Relaxed surfaces of Mo13TaAs (P4/nmm)

Miller indices refer to the conventional cell with roughly a = 3.2 Å, c = 46.5 Å. A slab's termination, or an adsorbate's site, needn't be the most stable one. Unless it was free, the lattice is the bulk crystal's, which may come from another functional.

A (001) slab (2 As, 26 Mo and 2 Ta atoms), relaxed in PBEsol:
30
Lattice="3.1576 0 0 0 3.1576 0 0 0 59.6212" pbc="T T F"
As 0.789 0.789 7.456
Ta 2.368 2.368 8.805
Mo 0.789 0.789 10.388
Mo 2.368 2.368 11.908
Mo 0.789 0.789 13.48
Mo 2.368 2.368 15.024
Mo 0.789 0.789 16.593
Mo 2.368 2.368 18.138
Mo 0.789 0.789 19.702
Mo 2.368 2.368 21.251
Mo 0.789 0.789 22.811
Mo 2.368 2.368 24.361
Mo 0.789 0.789 25.922
Mo 2.368 2.368 27.473
Mo 0.789 0.789 29.035
Mo 2.368 2.368 30.586
Mo 0.789 0.789 32.149
Mo 2.368 2.368 33.699
Mo 0.789 0.789 35.26
Mo 2.368 2.368 36.81
Mo 0.789 0.789 38.37
Mo 2.368 2.368 39.919
Mo 0.789 0.789 41.483
Mo 2.368 2.368 43.028
Mo 0.789 0.789 44.597
Mo 2.368 2.368 46.141
Mo 0.789 0.789 47.713
Mo 2.368 2.368 49.233
Ta 0.789 0.789 50.816
As 2.368 2.368 52.165

A (111) slab (10 As, 130 Mo and 10 Ta atoms), relaxed in PBEsol:
150
Lattice="4.4655 0 0 2.2327 46.6926 0 0 0 25.9592" pbc="T T F"
As 4.468 24.9 6.521
Ta 2.234 25.735 7.342
Mo 4.466 27.293 7.564
Mo 2.233 28.687 7.751
Mo 4.466 30.264 7.831
Mo 2.233 31.75 7.929
Mo 4.466 33.298 7.996
Mo 2.234 34.815 8.085
Mo 4.466 36.373 8.159
Mo 2.233 37.907 8.24
Mo 4.467 39.464 8.315
Mo 2.234 41.007 8.392
Mo 4.466 42.561 8.469
Mo 2.233 44.107 8.547
Mo 4.465 45.659 8.622
Mo 4.465 0.512 8.698
Mo 2.232 2.064 8.779
As 4.466 21.454 8.792
Mo 4.466 3.613 8.853
Mo 2.233 5.168 8.932
Mo 4.466 6.715 9.009
Mo 2.233 8.273 9.093
Mo 4.465 9.814 9.17
Mo 2.233 11.375 9.257
Mo 4.465 12.904 9.332
As 2.234 24.026 9.337
Mo 2.233 14.453 9.424
Mo 4.466 15.961 9.504
Ta 2.234 20.556 9.538
Ta 4.466 25.314 9.533
Mo 2.232 17.541 9.586
Mo 4.466 18.957 9.57
Mo 2.233 26.945 9.718
Mo 4.465 28.485 9.868
Mo 2.233 30.042 9.957
Mo 4.465 31.592 10.034
Mo 2.233 33.157 10.105
Mo 4.466 34.7 10.186
Mo 2.233 36.255 10.26
Mo 4.466 37.801 10.339
Mo 2.233 39.352 10.414
Mo 4.466 40.902 10.492
Mo 2.233 42.451 10.568
Mo 4.466 44.002 10.647
Mo 2.232 45.55 10.722
Mo 2.233 0.409 10.799
Mo 4.465 1.957 10.877
Mo 2.233 3.509 10.952
Mo 4.465 5.059 11.03
Mo 2.233 6.611 11.108
Mo 4.466 8.163 11.19
Mo 2.233 9.712 11.269
Mo 4.466 11.268 11.354
Mo 2.233 12.815 11.436
Mo 4.466 14.383 11.532
Mo 2.233 15.927 11.623
Mo 4.465 17.499 11.706
Mo 2.233 19.022 11.743
Ta 4.466 20.718 11.742
As 2.233 21.981 11.7
As 4.466 23.859 11.77
Ta 2.234 25.086 11.883
Mo 4.466 26.763 11.969
Mo 2.233 28.291 12.056
Mo 4.466 29.886 12.142
Mo 2.233 31.45 12.229
Mo 4.466 33.028 12.314
Mo 2.233 34.575 12.395
Mo 4.465 36.137 12.476
Mo 2.232 37.684 12.555
Mo 4.465 39.238 12.633
Mo 2.233 40.786 12.711
Mo 4.466 42.336 12.788
Mo 2.233 43.887 12.864
Mo 4.465 45.437 12.941
Mo 4.466 0.295 13.018
Mo 2.232 1.845 13.095
Mo 4.465 3.395 13.172
Mo 2.233 4.946 13.249
Mo 4.465 6.494 13.326
Mo 2.233 8.048 13.404
Mo 4.466 9.594 13.483
Mo 2.233 11.156 13.565
Mo 4.465 12.704 13.646
Mo 2.233 14.282 13.73
Mo 4.465 15.846 13.817
Mo 2.232 17.441 13.903
Mo 4.465 18.968 13.99
Ta 2.232 20.645 14.076
As 4.465 21.873 14.189
Ta 4.465 25.014 14.217
Mo 2.233 26.71 14.216
As 2.233 23.751 14.259
Mo 4.466 28.233 14.253
Mo 2.233 29.805 14.337
Mo 4.465 31.349 14.427
Mo 2.233 32.917 14.523
Mo 4.465 34.463 14.605
Mo 2.233 36.019 14.69
Mo 4.465 37.569 14.77
Mo 2.233 39.121 14.851
Mo 4.466 40.672 14.929
Mo 2.233 42.223 15.007
Mo 4.466 43.774 15.082
Mo 2.233 0.182 15.237
Mo 2.233 45.323 15.16
Mo 4.465 1.73 15.312
Mo 2.232 3.281 15.391
Mo 4.465 4.83 15.467
Mo 2.232 6.38 15.545
Mo 4.465 7.93 15.62
Mo 2.233 9.476 15.699
Mo 4.465 11.032 15.774
Mo 2.232 12.575 15.855
Mo 4.466 14.14 15.925
Mo 2.232 15.69 16.002
Mo 4.466 17.247 16.091
Mo 2.232 18.786 16.241
Ta 4.465 20.417 16.426
Ta 2.232 25.176 16.421
Mo 4.465 26.775 16.389
Mo 2.233 28.191 16.373
Mo 4.465 29.771 16.456
Mo 2.232 31.278 16.535
As 2.232 21.706 16.622
Mo 4.466 32.828 16.627
Mo 2.233 34.357 16.703
Mo 4.466 35.917 16.789
Mo 2.233 37.458 16.866
Mo 4.465 39.017 16.95
Mo 2.233 40.564 17.027
Mo 4.465 42.119 17.106
As 4.465 24.278 17.167
Mo 2.234 43.667 17.181
Mo 4.466 0.073 17.337
Mo 4.466 45.22 17.261
Mo 2.233 1.624 17.412
Mo 4.465 3.171 17.491
Mo 2.232 4.725 17.568
Mo 4.464 6.268 17.645
Mo 2.232 7.825 17.719
Mo 4.465 9.359 17.8
Mo 2.231 10.917 17.874
Mo 4.465 12.433 17.963
Mo 2.233 13.982 18.03
Mo 4.465 15.468 18.128
Mo 2.233 17.045 18.208
Mo 4.465 18.438 18.395
Ta 2.231 19.997 18.617
As 4.463 20.832 19.438

A (110) slab (10 As, 130 Mo and 10 Ta atoms), relaxed in PBEsol:
150
Lattice="4.4655 0 0 0 46.6392 0 0 0 23.831" pbc="T T F"
As 0 21.721 6.669
As 2.233 24.918 6.669
Ta 2.233 20.796 7.38
Ta 0 25.843 7.38
Mo 0 19.217 7.498
Mo 2.233 27.422 7.498
Mo 0 0.775 7.593
Mo 2.233 2.329 7.595
Mo 0 3.88 7.593
Mo 2.233 5.437 7.593
Mo 0 6.985 7.592
Mo 2.233 8.545 7.596
Mo 0 10.085 7.595
Mo 2.233 11.647 7.603
Mo 0 13.176 7.596
Mo 2.233 14.727 7.608
Mo 0 16.226 7.594
Mo 2.233 17.808 7.6
Mo 0 28.831 7.6
Mo 2.233 30.414 7.594
Mo 0 31.912 7.608
Mo 2.233 33.463 7.596
Mo 0 34.992 7.603
Mo 2.233 36.555 7.595
Mo 0 38.094 7.596
Mo 2.233 39.655 7.592
Mo 0 41.202 7.593
Mo 2.233 42.759 7.593
Mo 0 44.31 7.595
Mo 2.233 45.865 7.593
As 2.233 22.382 9.437
As 0 24.257 9.437
Ta 0 21.109 9.554
Ta 2.233 25.53 9.554
Mo 2.233 0.778 9.695
Mo 0 2.328 9.695
Mo 2.233 3.882 9.694
Mo 0 5.435 9.694
Mo 2.233 6.988 9.694
Mo 0 8.542 9.697
Mo 2.233 10.093 9.698
Mo 0 11.651 9.703
Mo 2.233 13.198 9.702
Mo 0 14.772 9.716
Mo 2.233 16.318 9.72
Mo 0 17.892 9.719
Mo 2.233 19.417 9.671
Mo 0 27.222 9.671
Mo 2.233 28.747 9.719
Mo 0 30.321 9.72
Mo 2.233 31.867 9.716
Mo 0 33.441 9.702
Mo 2.233 34.988 9.703
Mo 0 36.546 9.698
Mo 2.233 38.097 9.697
Mo 0 39.651 9.694
Mo 2.233 41.204 9.694
Mo 0 42.757 9.694
Mo 2.233 44.311 9.695
Mo 0 45.862 9.695
Mo 0 0.776 11.915
Mo 2.233 2.33 11.915
Mo 0 3.883 11.915
Mo 2.233 5.437 11.915
Mo 0 6.987 11.915
Mo 2.233 8.544 11.915
Mo 0 10.092 11.915
Mo 2.233 11.659 11.915
Mo 0 13.206 11.915
Mo 2.233 14.792 11.915
Mo 0 16.352 11.915
Mo 2.233 17.956 11.915
Mo 0 19.482 11.915
Ta 2.233 21.178 11.915
As 0 22.366 11.915
As 2.233 24.273 11.915
Ta 0 25.461 11.915
Mo 2.233 27.157 11.915
Mo 0 28.683 11.915
Mo 2.233 30.287 11.915
Mo 0 31.847 11.915
Mo 2.233 33.433 11.915
Mo 0 34.98 11.915
Mo 2.233 36.547 11.915
Mo 0 38.095 11.915
Mo 2.233 39.652 11.915
Mo 0 41.202 11.915
Mo 2.233 42.756 11.915
Mo 0 44.309 11.915
Mo 2.233 45.863 11.915
Mo 2.233 0.778 14.136
Mo 0 2.328 14.136
Mo 2.233 3.882 14.137
Mo 0 5.435 14.137
Mo 2.233 6.988 14.137
Mo 0 8.542 14.134
Mo 2.233 10.093 14.133
Mo 0 11.651 14.128
Mo 2.233 13.198 14.129
Mo 0 14.772 14.115
Mo 2.233 16.318 14.111
Mo 0 17.892 14.112
Mo 2.233 28.747 14.112
Mo 0 30.321 14.111
Mo 2.233 31.867 14.115
Mo 0 33.441 14.129
Mo 2.233 34.988 14.128
Mo 0 36.546 14.133
Mo 2.233 38.097 14.134
Mo 0 39.651 14.137
Mo 2.233 41.204 14.137
Mo 0 42.757 14.137
Mo 2.233 44.311 14.136
Mo 0 45.862 14.136
Mo 2.233 19.417 14.16
Mo 0 27.222 14.16
Ta 0 21.109 14.277
Ta 2.233 25.53 14.277
As 2.233 22.382 14.394
As 0 24.257 14.394
Mo 0 0.775 16.238
Mo 2.233 2.329 16.236
Mo 0 3.88 16.238
Mo 2.233 5.437 16.238
Mo 0 6.985 16.239
Mo 2.233 8.545 16.234
Mo 0 10.085 16.236
Mo 2.233 11.647 16.228
Mo 0 13.176 16.235
Mo 2.233 14.727 16.223
Mo 0 16.226 16.237
Mo 2.233 17.808 16.231
Mo 0 28.831 16.231
Mo 2.233 30.414 16.237
Mo 0 31.912 16.223
Mo 2.233 33.463 16.235
Mo 0 34.992 16.228
Mo 2.233 36.555 16.236
Mo 0 38.094 16.234
Mo 2.233 39.655 16.239
Mo 0 41.202 16.238
Mo 2.233 42.759 16.238
Mo 0 44.31 16.236
Mo 2.233 45.865 16.238
Mo 0 19.217 16.333
Mo 2.233 27.422 16.333
Ta 2.233 20.796 16.451
Ta 0 25.843 16.451
As 0 21.721 17.162
As 2.233 24.918 17.162

A (112) slab (10 As, 130 Mo and 10 Ta atoms), relaxed in PBEsol:
150
Lattice="4.4655 0 0 0 46.8524 0 0 0 25.8652" pbc="T T F"
As 0 25.112 6.558
Ta 2.233 25.906 7.419
Mo 0 0.797 7.717
Mo 0 27.454 7.71
Mo 2.233 2.238 7.845
Mo 0 3.822 7.956
Mo 2.233 28.839 7.959
Mo 2.233 5.304 8.091
Mo 0 30.413 8.106
Mo 0 6.859 8.252
Mo 2.233 31.895 8.273
Mo 2.233 8.373 8.407
Mo 0 33.442 8.404
Mo 0 9.931 8.567
Mo 2.233 34.951 8.565
Mo 2.233 11.474 8.715
As 0 21.565 8.699
Mo 0 36.504 8.703
Mo 0 13.011 8.862
Mo 2.233 38.029 8.86
Mo 2.233 14.546 9.015
Mo 0 39.593 9.014
Mo 0 16.046 9.165
Mo 2.233 41.131 9.176
Mo 2.233 17.619 9.314
As 2.233 24.111 9.337
Mo 0 42.706 9.331
Mo 0 19.033 9.362
Ta 2.233 20.629 9.399
Mo 2.233 44.24 9.468
Ta 0 25.389 9.591
Mo 0 45.798 9.556
Mo 2.233 0.418 9.663
Mo 2.233 27.01 9.845
Mo 0 2.001 9.868
Mo 2.233 3.537 10.039
Mo 0 28.541 10.064
Mo 0 5.105 10.193
Mo 2.233 30.094 10.219
Mo 2.233 6.641 10.349
Mo 0 31.638 10.366
Mo 0 8.192 10.503
Mo 2.233 33.2 10.503
Mo 2.233 9.727 10.655
Mo 0 34.74 10.657
Mo 0 11.281 10.807
Mo 2.233 36.292 10.799
Mo 2.233 12.817 10.957
Mo 0 37.836 10.952
Mo 0 14.38 11.121
Mo 2.233 39.381 11.103
Mo 2.233 15.917 11.282
Mo 0 40.92 11.259
Mo 0 17.484 11.432
Mo 2.233 42.457 11.404
Mo 2.233 19.003 11.536
Ta 0 20.7 11.606
As 2.233 21.96 11.621
Mo 0 43.99 11.578
Mo 2.233 45.518 11.728
As 0 23.834 11.761
Mo 0 0.211 11.896
Ta 2.233 25.055 11.929
Mo 2.233 1.754 12.068
Mo 0 26.727 12.087
Mo 2.233 28.249 12.24
Mo 0 3.31 12.259
Mo 2.233 4.859 12.409
Mo 0 29.84 12.394
Mo 0 6.412 12.555
Mo 2.233 31.398 12.553
Mo 2.233 7.96 12.707
Mo 0 32.972 12.706
Mo 0 9.503 12.858
Mo 2.233 34.515 12.858
Mo 2.233 11.061 13.007
Mo 0 36.073 13.007
Mo 0 12.604 13.159
Mo 2.233 37.615 13.158
Mo 2.233 14.177 13.312
Mo 0 39.164 13.31
Mo 0 15.736 13.471
Mo 2.233 40.717 13.456
Mo 2.233 17.327 13.625
Mo 0 42.265 13.606
Mo 0 18.848 13.778
Mo 2.233 43.822 13.797
Ta 2.233 20.52 13.936
Mo 0 45.364 13.969
Mo 2.233 0.058 14.137
As 0 21.742 14.105
As 2.233 23.616 14.244
Mo 0 1.586 14.287
Ta 0 24.875 14.259
Mo 2.233 26.572 14.329
Mo 0 28.091 14.434
Mo 2.233 3.118 14.461
Mo 0 4.656 14.606
Mo 2.233 29.659 14.583
Mo 0 31.195 14.745
Mo 2.233 6.194 14.762
Mo 0 7.739 14.913
Mo 2.233 32.758 14.909
Mo 2.233 9.283 15.066
Mo 0 34.294 15.058
Mo 0 10.836 15.208
Mo 2.233 35.848 15.211
Mo 2.233 12.376 15.362
Mo 0 37.383 15.362
Mo 0 13.937 15.499
Mo 2.233 38.935 15.516
Mo 2.233 15.482 15.646
Mo 0 40.471 15.672
Mo 0 17.034 15.801
Mo 2.233 42.038 15.826
Mo 2.233 18.566 16.02
Mo 0 43.575 15.997
Mo 2.233 45.158 16.202
Ta 0 20.187 16.274
Mo 0 46.63 16.309
Mo 2.233 1.336 16.398
Mo 0 2.87 16.534
As 2.233 21.465 16.529
Ta 2.233 24.946 16.466
Mo 0 26.543 16.504
Mo 2.233 27.957 16.552
Mo 2.233 4.445 16.69
Mo 0 29.53 16.7
Mo 0 5.983 16.852
Mo 2.233 31.03 16.851
Mo 2.233 7.546 17.006
Mo 0 32.565 17.003
Mo 0 9.072 17.162
As 0 24.01 17.166
Mo 2.233 34.102 17.151
Mo 2.233 10.625 17.3
Mo 0 35.645 17.299
Mo 0 12.133 17.461
Mo 2.233 37.203 17.458
Mo 2.233 13.68 17.592
Mo 0 38.717 17.613
Mo 0 15.162 17.759
Mo 2.233 40.271 17.774
Mo 2.233 16.736 17.906
Mo 0 41.753 17.909
Mo 2.233 43.337 18.02
Mo 0 44.779 18.148
Mo 0 18.121 18.155
Ta 2.233 19.67 18.447
As 0 20.463 19.307

A (112) slab (10 As, 130 Mo and 10 Ta atoms), relaxed in PBEsol with the first 64 atoms held:
150
Lattice="4.4655 0 0 0 46.8524 0 0 0 28.0527" pbc="T T F"
As 2.233 21.514 11.712
Mo 2.233 45.123 11.73
As 0 23.423 11.895
Mo 0 46.666 11.878
Mo 2.233 1.368 12.026
Ta 2.233 24.688 12.016
Mo 0 2.911 12.174
Mo 0 26.368 12.177
Mo 2.233 4.466 12.323
Mo 2.233 27.86 12.32
Mo 0 6.008 12.471
Mo 0 29.42 12.469
Mo 2.233 7.566 12.62
Mo 2.233 30.958 12.617
Mo 0 9.107 12.767
Mo 0 32.525 12.767
Mo 2.233 10.664 12.916
Mo 2.233 34.061 12.914
Mo 0 12.2 13.064
Mo 0 35.617 13.063
Mo 2.233 13.767 13.214
Mo 2.233 37.159 13.21
Mo 0 15.304 13.361
Mo 0 38.716 13.359
Mo 2.233 16.864 13.51
Mo 2.233 40.259 13.507
Mo 0 18.357 13.653
Mo 0 41.814 13.656
Ta 2.233 20.037 13.814
Mo 2.233 43.356 13.804
As 0 21.301 13.935
Mo 0 44.911 13.952
As 2.233 23.21 14.118
Mo 2.233 46.454 14.1
Mo 0 1.156 14.249
Ta 0 24.475 14.239
Mo 2.233 2.698 14.397
Mo 2.233 26.155 14.4
Mo 0 4.253 14.546
Mo 0 27.647 14.543
Mo 2.233 5.795 14.693
Mo 2.233 29.207 14.692
Mo 0 7.353 14.842
Mo 0 30.745 14.839
Mo 2.233 8.895 14.99
Mo 2.233 32.312 14.989
Mo 0 10.451 15.139
Mo 0 33.848 15.136
Mo 2.233 11.987 15.286
Mo 2.233 35.404 15.285
Mo 0 13.554 15.436
Mo 0 36.946 15.433
Mo 2.233 15.091 15.583
Mo 2.233 38.503 15.582
Mo 0 16.651 15.733
Mo 0 40.046 15.73
Mo 2.233 18.144 15.876
Mo 2.233 41.601 15.879
Ta 0 19.824 16.036
Mo 0 43.143 16.026
As 2.233 21.088 16.158
Mo 2.233 44.698 16.175
As 0 22.998 16.34
Mo 0 46.241 16.323
As 0 24.8 6.493
Ta 2.233 25.503 7.443
Mo 0 27.028 7.788
Mo 2.233 28.414 8.024
Mo 0 29.987 8.178
Mo 2.233 31.47 8.333
Mo 0 33.017 8.461
Mo 2.233 34.521 8.617
Mo 0 36.072 8.76
Mo 2.233 37.594 8.915
Mo 0 39.147 9.062
Mo 2.233 40.684 9.21
As 2.233 23.763 9.397
Mo 0 42.235 9.356
Mo 2.233 43.777 9.501
Mo 0 45.326 9.643
Ta 0 25.014 9.71
Mo 2.233 0.018 9.788
Mo 0 1.568 9.94
Mo 2.233 26.59 9.909
Mo 2.233 3.115 10.086
Mo 0 28.146 10.137
Mo 0 4.664 10.233
Mo 2.233 29.671 10.287
Mo 2.233 6.21 10.382
Mo 0 31.221 10.429
Mo 0 7.763 10.534
Mo 2.233 32.763 10.565
Mo 2.233 9.308 10.682
Mo 0 34.304 10.713
Mo 0 10.863 10.833
Mo 2.233 35.851 10.857
Mo 2.233 12.411 10.972
Mo 0 37.391 11.006
Mo 0 13.963 11.121
Mo 2.233 38.938 11.153
Mo 2.233 15.486 11.259
Mo 0 40.484 11.301
Mo 0 17.066 11.403
Mo 2.233 42.03 11.447
Mo 2.233 18.523 11.484
Ta 0 20.122 11.642
Mo 0 43.576 11.594
Ta 2.233 24.39 16.411
Mo 2.233 0.936 16.459
Mo 0 2.482 16.606
Mo 0 25.989 16.569
Mo 2.233 27.446 16.65
Mo 2.233 4.028 16.752
Mo 0 29.026 16.794
Mo 0 5.574 16.9
Mo 2.233 30.549 16.932
Mo 2.233 7.12 17.047
Mo 0 32.1 17.081
Mo 0 8.661 17.196
Mo 2.233 33.649 17.219
Mo 2.233 10.208 17.34
Mo 0 35.203 17.371
Mo 0 11.749 17.488
Mo 2.233 36.749 17.519
Mo 2.233 13.291 17.623
Mo 0 38.302 17.671
Mo 0 14.841 17.766
Mo 2.233 39.847 17.82
Mo 2.233 16.366 17.916
Mo 0 41.397 17.967
Mo 0 17.922 18.144
Mo 2.233 42.944 18.113
Ta 2.233 19.498 18.342
Mo 0 44.493 18.265
Mo 2.233 46.038 18.41
Mo 0 0.734 18.552
Mo 2.233 2.277 18.697
As 0 20.749 18.656
Mo 0 3.827 18.843
Mo 2.233 5.364 18.99
Mo 0 6.918 19.138
Mo 2.233 8.44 19.293
Mo 0 9.991 19.435
Mo 2.233 11.494 19.591
Mo 0 13.042 19.72
Mo 2.233 14.525 19.875
Mo 0 16.098 20.028
Mo 2.233 17.483 20.265
Ta 0 19.008 20.61
As 2.233 19.711 21.559

A (113) slab (10 As, 130 Mo and 10 Ta atoms), relaxed in PBEsol with the first 90 atoms held:
150
Lattice="4.4655 0 0 2.2327 47.1177 0 0 0 30.0978" pbc="T T F"
Mo 2.233 7.047 11.846
Mo 2.233 38.445 11.844
As 4.465 22.921 11.87
Mo 4.465 8.58 12.066
Ta 2.233 24.178 12.051
Mo 4.465 39.979 12.064
Mo 2.233 10.128 12.288
Mo 4.465 25.849 12.291
Mo 2.233 41.525 12.286
Mo 4.465 11.655 12.508
Mo 2.233 27.333 12.504
Mo 4.465 43.059 12.507
Mo 2.233 13.213 12.732
Mo 4.465 28.884 12.727
Mo 2.233 44.605 12.729
Mo 2.233 30.413 12.946
Mo 4.465 46.139 12.949
Mo 4.465 14.742 12.951
Mo 4.465 0.567 13.171
Mo 2.233 16.293 13.174
Mo 4.465 31.971 13.17
Mo 2.233 2.101 13.391
Mo 4.465 17.777 13.387
Mo 2.233 33.499 13.389
Mo 4.465 3.647 13.613
Ta 2.233 19.448 13.627
Mo 4.465 35.046 13.612
Mo 2.233 5.181 13.834
As 4.465 20.705 13.808
Mo 2.233 36.579 13.832
Mo 4.465 6.73 14.056
As 2.233 22.604 14.08
Mo 4.465 38.128 14.054
Mo 2.233 8.263 14.276
Ta 4.465 23.861 14.261
Mo 2.233 39.662 14.274
Mo 4.465 9.81 14.498
Mo 2.233 25.532 14.501
Mo 4.465 41.208 14.496
Mo 2.233 11.338 14.718
Mo 4.465 27.016 14.714
Mo 2.233 42.742 14.717
Mo 4.465 12.896 14.942
Mo 2.233 28.567 14.937
Mo 4.465 44.287 14.939
Mo 2.233 14.425 15.161
Mo 4.465 30.096 15.156
Mo 2.233 45.822 15.159
Mo 2.233 0.25 15.381
Mo 4.465 15.976 15.384
Mo 2.233 31.654 15.38
Mo 4.465 1.783 15.601
Mo 2.233 17.46 15.597
Mo 4.465 33.181 15.599
Mo 2.233 3.33 15.823
Ta 4.465 19.13 15.837
Mo 2.233 34.729 15.822
Mo 4.465 4.863 16.044
As 2.233 20.388 16.018
Mo 4.465 36.262 16.042
Mo 2.233 6.412 16.266
As 4.465 22.286 16.29
Mo 2.233 37.811 16.264
Mo 4.465 7.945 16.486
Ta 2.233 23.544 16.471
Mo 4.465 39.344 16.484
Mo 2.233 9.493 16.709
Mo 4.465 25.214 16.711
Mo 2.233 40.891 16.707
Mo 4.465 11.02 16.928
Mo 2.233 26.698 16.924
Mo 4.465 42.424 16.927
Mo 4.465 28.249 17.147
Mo 2.233 43.97 17.149
Mo 2.233 12.578 17.152
Mo 4.465 14.107 17.371
Mo 2.233 29.778 17.366
Mo 4.465 45.504 17.369
Mo 2.233 15.658 17.594
Mo 4.465 31.336 17.59
Mo 2.233 47.05 17.591
Mo 2.233 1.466 17.811
Mo 4.465 17.142 17.807
Mo 2.233 32.864 17.809
Mo 4.465 3.012 18.034
Ta 2.233 18.813 18.047
Mo 4.465 34.411 18.032
As 4.465 20.07 18.228
Mo 2.233 4.546 18.254
Mo 2.233 35.944 18.252
As 4.465 24.617 6.471
Ta 2.232 25.251 7.473
Mo 4.465 26.739 7.93
Mo 2.232 28.109 8.236
Mo 4.465 29.661 8.466
Mo 2.233 31.135 8.692
Mo 4.465 32.667 8.89
Mo 2.232 34.161 9.118
Mo 4.465 35.696 9.331
As 2.233 23.455 9.35
Mo 2.233 37.213 9.552
Ta 4.466 24.663 9.718
Mo 4.465 38.755 9.768
Mo 2.233 26.207 10.027
Mo 2.233 40.286 9.989
Mo 4.465 41.827 10.208
Mo 4.465 27.735 10.343
Mo 2.232 43.363 10.433
Mo 2.233 29.253 10.563
Mo 4.465 44.904 10.652
Mo 4.465 30.787 10.779
Mo 2.233 46.441 10.875
Mo 2.233 32.319 10.987
Mo 2.233 0.867 11.099
Mo 4.465 33.849 11.207
Mo 4.466 2.413 11.322
Mo 2.233 35.383 11.421
Mo 2.233 3.962 11.534
Mo 4.465 36.913 11.638
Mo 4.466 5.503 11.746
Mo 4.465 37.489 18.352
Mo 4.465 6.078 18.46
Mo 2.233 39.03 18.564
Mo 2.233 7.608 18.677
Mo 4.465 40.579 18.776
Mo 4.466 9.143 18.891
Mo 2.233 42.125 18.999
Mo 2.233 10.672 19.111
Mo 4.466 43.668 19.223
Mo 4.466 12.204 19.319
Mo 2.233 45.206 19.446
Mo 2.233 13.738 19.535
Mo 4.466 46.747 19.665
Mo 4.466 15.257 19.755
Mo 4.466 1.164 19.89
Mo 2.233 2.705 20.109
Mo 2.233 16.785 20.071
Mo 4.466 4.236 20.33
Ta 4.465 18.328 20.38
Mo 2.233 5.779 20.546
As 2.233 19.537 20.748
Mo 4.466 7.295 20.767
Mo 2.234 8.831 20.98
Mo 4.466 10.324 21.208
Mo 2.233 11.856 21.406
Mo 4.466 13.33 21.632
Mo 2.233 14.883 21.862
Mo 4.466 16.253 22.167
Ta 2.233 17.741 22.625
As 4.466 18.375 23.627
